Relaxed structures from a DFT study of the aqueous cleavage of the Si-Ge bond of SiH2(OH)-Ge(SiH3)3 (a cluster model of SiGe) by OH⁻; 3 further explicit waters

They can include metastable forms and fragments. Learned potentials proposed many of the starting structures.

The reactants' complex (1 Ge, 19 H, 5 O and 4 Si atoms, charge -1, singlet), relaxed in B3LYP-D4 in a continuum of water:
29
pbc="F F F"
O -1.542 -0.415 0.772
Si -1.201 1.151 0.605
Ge 0.959 1.476 -0.403
Si 1.257 -0.073 -2.199
Si 1.21 3.68 -1.291
Si 2.741 1.116 1.148
O -0.484 -3.866 -0.486
O -3.431 -1.292 2.417
O -2.172 -1.806 -1.379
O 0.212 -2.185 1.65
H -0.414 -1.465 1.331
H -2.181 1.867 -0.272
H -1.195 1.892 1.905
H 0.167 0.064 -3.201
H 2.551 0.157 -2.897
H 1.251 -1.47 -1.693
H 1.044 4.706 -0.226
H 0.191 3.942 -2.343
H 2.556 3.868 -1.899
H 4.069 1.344 0.517
H 2.716 -0.282 1.661
H 2.622 2.032 2.314
H -1.117 -3.232 -0.892
H -2.963 -1.838 3.065
H -2.713 -0.95 1.808
H -3.117 -2.007 -1.314
H -1.966 -1.249 -0.567
H 1.098 -1.799 1.582
H -0.146 -3.362 0.288

The products' complex (1 Ge, 19 H, 5 O and 4 Si atoms, charge -1, singlet), relaxed in B3LYP-D4 in a continuum of water:
29
pbc="F F F"
O -1.808 1.913 1.3
Si -0.666 2.705 0.509
Ge 0.456 -0.946 -1.017
Si 2.419 0.36 -1.409
Si 1.091 -3.188 -0.481
Si -0.957 -0.908 -2.943
O 0.864 2.545 1.154
O 1.45 0.223 2.541
O -3.281 0.158 -0.014
O -1.202 0.137 3.102
H -2.754 -0.654 -0.006
H -0.866 4.188 0.503
H -0.6 2.276 -0.924
H 2.083 1.719 -1.903
H 3.241 -0.321 -2.444
H 3.236 0.482 -0.175
H 1.94 -3.209 0.74
H 1.865 -3.787 -1.6
H -0.107 -4.033 -0.233
H -0.218 -1.44 -4.12
H -1.393 0.479 -3.25
H -2.164 -1.75 -2.731
H -2.706 0.83 0.468
H 1.11 1.683 1.568
H -0.328 -0.383 0.181
H 1.659 -0.541 1.983
H -1.409 0.514 3.969
H 0.501 0.096 2.806
H -1.456 0.853 2.427

An intermediate (1 Ge, 19 H, 5 O and 4 Si atoms, charge -1, singlet), relaxed in B3LYP-D4 in a continuum of water:
29
pbc="F F F"
O 1.017 -0.64 -2.099
Si 2.338 0.31 -1.767
Ge -1.291 0.5 0.061
Si -3.311 0.193 1.34
Si -0.138 1.764 1.762
Si -2.051 2.446 -1.141
O 3.316 -0.343 -0.627
O 0.21 -2.589 0.808
O 2.352 -1.162 1.728
O 1.279 -3.365 -1.637
H 0.229 -0.472 -1.516
H 3.139 0.371 -3.006
H 1.851 1.647 -1.355
H -4.415 -0.394 0.519
H -3.901 1.419 1.965
H -3.116 -0.766 2.472
H -0.933 2.787 2.514
H 0.438 0.878 2.827
H 1.038 2.509 1.215
H -2.673 3.542 -0.331
H -3.072 2.107 -2.181
H -0.934 3.102 -1.891
H 2.951 -0.589 0.27
H -0.317 -1.82 0.504
H 0.563 -2.972 -0.03
H 1.989 -0.457 2.288
H 1.565 -1.703 1.458
H 0.679 -3.872 -2.205
H 1.198 -2.433 -1.945
